Relaxed surfaces of Mg2VO3 (P-3m1)

Miller indices refer to the conventional cell with roughly a = 3.0 Å, c = 7.4 Å. A slab's termination, or an adsorbate's site, needn't be the most stable one. Unless it was free, the lattice is the bulk crystal's, which may come from another functional.

A (10-12) slab with CO added as an adsorbate (1 C, 16 Mg, 25 O and 8 V atoms), relaxed in r2SCAN+U with the first 12 atoms held:
50
Lattice="5.9479 0 0 2.974 9.0637 0 0 0 21.0047" pbc="T T F"
O 2.98 6.006 5.989
O 5.954 6.008 5.991
V 4.479 7.613 6.012
V 7.454 7.613 6.012
O 2.983 0.143 6.064
O 5.956 0.144 6.063
Mg 1.484 1.591 6.113
Mg 4.458 1.589 6.112
O 2.969 3.065 6.063
O 5.943 3.067 6.062
Mg 4.455 4.541 6.085
Mg 7.429 4.542 6.086
Mg 2.967 0.09 8.175
Mg 5.941 0.09 8.174
O 1.484 1.58 8.209
O 4.459 1.58 8.209
Mg 2.969 3.056 8.191
Mg 5.943 3.057 8.192
O 4.438 4.517 8.169
O 7.413 4.517 8.167
V 2.936 6.102 8.166
V 5.91 6.102 8.162
O 4.439 7.686 8.17
O 7.415 7.686 8.17
O 2.967 0.067 10.287
O 5.942 0.066 10.289
Mg 1.485 1.554 10.322
Mg 4.459 1.554 10.322
O 2.987 3.023 10.331
O 5.959 3.022 10.328
V 1.519 4.607 10.338
V 4.488 4.608 10.34
O 2.989 6.192 10.343
O 5.961 6.192 10.331
Mg 4.455 7.651 10.309
Mg 7.433 7.652 10.309
Mg 2.967 0.055 12.382
Mg 5.939 0.054 12.383
O 1.469 1.501 12.435
O 4.442 1.501 12.435
Mg 5.946 6.169 12.403
O 4.464 7.649 12.437
O 7.424 7.65 12.431
V 2.943 3.091 12.485
V 5.92 3.091 12.484
O 4.453 4.693 12.515
O 7.41 4.692 12.505
Mg 2.958 6.174 12.466
C 3.374 5.92 14.837
O 3.844 5.635 15.822

A (10-12) slab with CO added as an adsorbate (1 C, 16 Mg, 25 O and 8 V atoms), relaxed in r2SCAN+U with the first 12 atoms held:
50
Lattice="5.9479 0 0 2.974 9.0637 0 0 0 21.0047" pbc="T T F"
O 2.98 6.006 5.989
O 5.954 6.008 5.991
V 4.479 7.613 6.012
V 7.454 7.613 6.012
O 2.983 0.143 6.064
O 5.956 0.144 6.063
Mg 1.484 1.591 6.113
Mg 4.458 1.589 6.112
O 2.969 3.065 6.063
O 5.943 3.067 6.062
Mg 4.455 4.541 6.085
Mg 7.429 4.542 6.086
Mg 2.965 0.087 8.174
Mg 5.939 0.089 8.177
O 1.485 1.579 8.213
O 4.455 1.579 8.213
Mg 2.967 3.054 8.197
Mg 5.94 3.054 8.193
O 4.434 4.511 8.167
O 7.412 4.512 8.165
V 2.935 6.098 8.161
V 5.908 6.097 8.163
O 4.438 7.684 8.168
O 7.412 7.683 8.168
O 2.962 0.058 10.287
O 5.936 0.062 10.289
Mg 1.484 1.554 10.327
Mg 4.45 1.554 10.328
O 5.954 3.018 10.331
V 1.512 4.599 10.336
V 4.478 4.598 10.342
O 2.981 6.189 10.33
O 5.953 6.186 10.33
Mg 4.451 7.648 10.302
Mg 7.425 7.648 10.302
O 2.978 3.019 10.377
Mg 2.958 0.044 12.381
Mg 5.931 0.047 12.382
O 1.466 1.501 12.419
O 4.431 1.498 12.423
Mg 2.957 6.16 12.408
Mg 5.931 6.16 12.407
O 4.446 7.637 12.432
O 7.42 7.634 12.433
V 5.913 3.089 12.485
O 4.43 4.688 12.495
O 7.413 4.686 12.486
V 2.94 3.08 12.602
C 2.934 3.038 14.698
O 2.937 2.989 15.835

A (10-12) slab with H2O added as an adsorbate (2 H, 16 Mg, 25 O and 8 V atoms), relaxed in r2SCAN+U with the first 12 atoms held:
51
Lattice="5.9479 0 0 2.974 9.0637 0 0 0 21.0047" pbc="T T F"
O 2.98 6.006 5.989
O 5.954 6.008 5.991
V 4.479 7.613 6.012
V 7.454 7.613 6.012
O 2.983 0.143 6.064
O 5.956 0.144 6.063
Mg 1.484 1.591 6.113
Mg 4.458 1.589 6.112
O 2.969 3.065 6.063
O 5.943 3.067 6.062
Mg 4.455 4.541 6.085
Mg 7.429 4.542 6.086
Mg 2.967 0.092 8.174
Mg 5.939 0.092 8.175
O 1.483 1.579 8.209
O 4.458 1.579 8.209
Mg 2.968 3.055 8.196
Mg 5.94 3.056 8.192
O 4.437 4.517 8.173
O 7.411 4.516 8.165
V 2.936 6.101 8.163
V 5.909 6.102 8.162
O 4.439 7.687 8.17
O 7.414 7.686 8.169
O 2.97 0.066 10.291
O 5.938 0.065 10.289
Mg 1.487 1.557 10.324
Mg 4.455 1.558 10.329
O 2.982 3.022 10.326
O 5.953 3.021 10.331
V 1.516 4.606 10.335
V 4.485 4.603 10.348
O 2.989 6.191 10.334
O 5.958 6.192 10.332
Mg 4.456 7.654 10.304
Mg 7.43 7.653 10.303
Mg 2.963 0.052 12.381
Mg 5.944 0.051 12.383
O 1.467 1.489 12.422
Mg 2.964 6.169 12.408
Mg 5.947 6.172 12.412
O 4.457 7.642 12.435
O 7.431 7.645 12.435
O 4.454 1.496 12.471
V 2.942 3.089 12.528
V 5.951 3.096 12.48
O 7.417 4.714 12.495
O 4.459 4.71 12.552
H 3.912 3.906 14.637
H 3.929 2.374 14.719
O 3.332 3.136 14.748

A (10-12) slab with H2O added as an adsorbate (2 H, 16 Mg, 25 O and 8 V atoms), relaxed in r2SCAN+U with the first 12 atoms held:
51
Lattice="5.9479 0 0 2.974 9.0637 0 0 0 21.0047" pbc="T T F"
O 2.98 6.006 5.989
O 5.954 6.008 5.991
V 4.479 7.613 6.012
V 7.454 7.613 6.012
O 2.983 0.143 6.064
O 5.956 0.144 6.063
Mg 1.484 1.591 6.113
Mg 4.458 1.589 6.112
O 2.969 3.065 6.063
O 5.943 3.067 6.062
Mg 4.455 4.541 6.085
Mg 7.429 4.542 6.086
Mg 2.965 0.088 8.175
Mg 5.941 0.09 8.173
O 1.484 1.58 8.208
O 4.458 1.579 8.208
Mg 2.969 3.056 8.191
Mg 5.942 3.057 8.192
O 4.437 4.516 8.172
O 7.412 4.517 8.164
V 2.937 6.101 8.168
V 5.909 6.102 8.162
O 4.438 7.686 8.17
O 7.414 7.685 8.17
O 2.963 0.065 10.285
O 5.942 0.065 10.288
Mg 1.484 1.553 10.318
Mg 4.457 1.554 10.319
O 2.986 3.021 10.329
O 5.957 3.021 10.325
V 1.518 4.606 10.334
V 4.485 4.606 10.346
O 2.989 6.191 10.35
O 5.955 6.192 10.331
Mg 4.45 7.649 10.313
Mg 7.434 7.651 10.307
Mg 2.97 0.058 12.38
Mg 5.933 0.061 12.376
O 1.468 1.499 12.429
O 4.44 1.501 12.431
Mg 5.957 6.167 12.387
O 7.419 7.655 12.415
V 2.938 3.085 12.483
V 5.924 3.087 12.483
O 4.46 4.688 12.542
O 7.406 4.686 12.489
Mg 2.923 6.169 12.499
O 4.468 7.657 12.467
H 3.992 5.42 14.399
H 3.982 6.94 14.455
O 3.426 6.17 14.661

A (10-12) slab with H2O added as an adsorbate (2 H, 16 Mg, 25 O and 8 V atoms), relaxed in r2SCAN+U with the first 12 atoms held:
51
Lattice="5.9479 0 0 2.974 9.0637 0 0 0 21.0047" pbc="T T F"
O 2.98 6.006 5.989
O 5.954 6.008 5.991
V 4.479 7.613 6.012
V 7.454 7.613 6.012
O 2.983 0.143 6.064
O 5.956 0.144 6.063
Mg 1.484 1.591 6.113
Mg 4.458 1.589 6.112
O 2.969 3.065 6.063
O 5.943 3.067 6.062
Mg 4.455 4.541 6.085
Mg 7.429 4.542 6.086
Mg 2.967 0.091 8.173
Mg 5.94 0.092 8.174
O 1.483 1.58 8.209
O 4.458 1.58 8.209
Mg 2.968 3.055 8.196
Mg 5.941 3.056 8.192
O 4.437 4.516 8.178
O 7.411 4.516 8.163
V 2.937 6.101 8.163
V 5.909 6.102 8.163
O 4.44 7.686 8.169
O 7.414 7.685 8.169
O 2.968 0.064 10.288
O 5.94 0.064 10.285
Mg 1.487 1.555 10.322
Mg 4.455 1.558 10.328
O 2.98 3.02 10.33
O 5.954 3.026 10.33
V 1.516 4.607 10.333
O 2.99 6.192 10.335
O 5.956 6.19 10.334
Mg 4.457 7.655 10.305
Mg 7.429 7.656 10.301
V 4.482 4.601 10.351
Mg 2.968 0.06 12.384
Mg 5.942 0.055 12.38
O 1.467 1.49 12.424
O 4.457 1.498 12.439
Mg 2.957 6.182 12.407
Mg 5.954 6.18 12.412
O 4.457 7.644 12.435
O 7.431 7.649 12.434
V 2.94 3.082 12.534
V 5.953 3.087 12.479
O 7.42 4.713 12.487
O 4.463 4.721 12.575
H 3.981 4.177 14.234
O 3.364 3.564 14.711
H 3.915 2.903 15.139

A (10-12) slab (16 Mg, 24 O and 8 V atoms), relaxed in r2SCAN+U with the first 12 atoms held:
48
Lattice="5.9479 0 0 2.974 9.0637 0 0 0 21.0047" pbc="T T F"
O 2.98 6.006 5.989
O 5.954 6.008 5.991
V 4.479 7.613 6.012
V 7.454 7.613 6.012
O 2.983 0.143 6.064
O 5.956 0.144 6.063
Mg 1.484 1.591 6.113
Mg 4.458 1.589 6.112
O 2.969 3.065 6.063
O 5.943 3.067 6.062
Mg 4.455 4.541 6.085
Mg 7.429 4.542 6.086
Mg 2.966 0.091 8.175
Mg 5.94 0.091 8.175
O 1.484 1.58 8.21
O 4.458 1.579 8.209
Mg 2.968 3.055 8.194
Mg 5.942 3.056 8.193
O 4.437 4.516 8.168
O 7.411 4.516 8.167
V 2.935 6.102 8.162
V 5.908 6.102 8.163
O 4.439 7.687 8.17
O 7.413 7.686 8.17
O 2.966 0.065 10.291
O 5.94 0.065 10.291
Mg 1.484 1.554 10.326
Mg 4.458 1.555 10.326
O 2.984 3.022 10.33
O 5.958 3.022 10.331
V 1.513 4.606 10.338
V 4.487 4.606 10.339
O 2.986 6.192 10.333
O 5.96 6.192 10.334
Mg 4.456 7.653 10.308
Mg 7.429 7.654 10.307
Mg 2.965 0.055 12.389
Mg 5.94 0.056 12.388
O 1.469 1.502 12.437
O 4.443 1.502 12.436
Mg 2.967 6.168 12.414
Mg 5.941 6.168 12.415
O 4.456 7.644 12.437
O 7.43 7.643 12.438
V 2.946 3.097 12.488
V 5.92 3.097 12.489
O 4.446 4.702 12.511
O 7.42 4.702 12.511
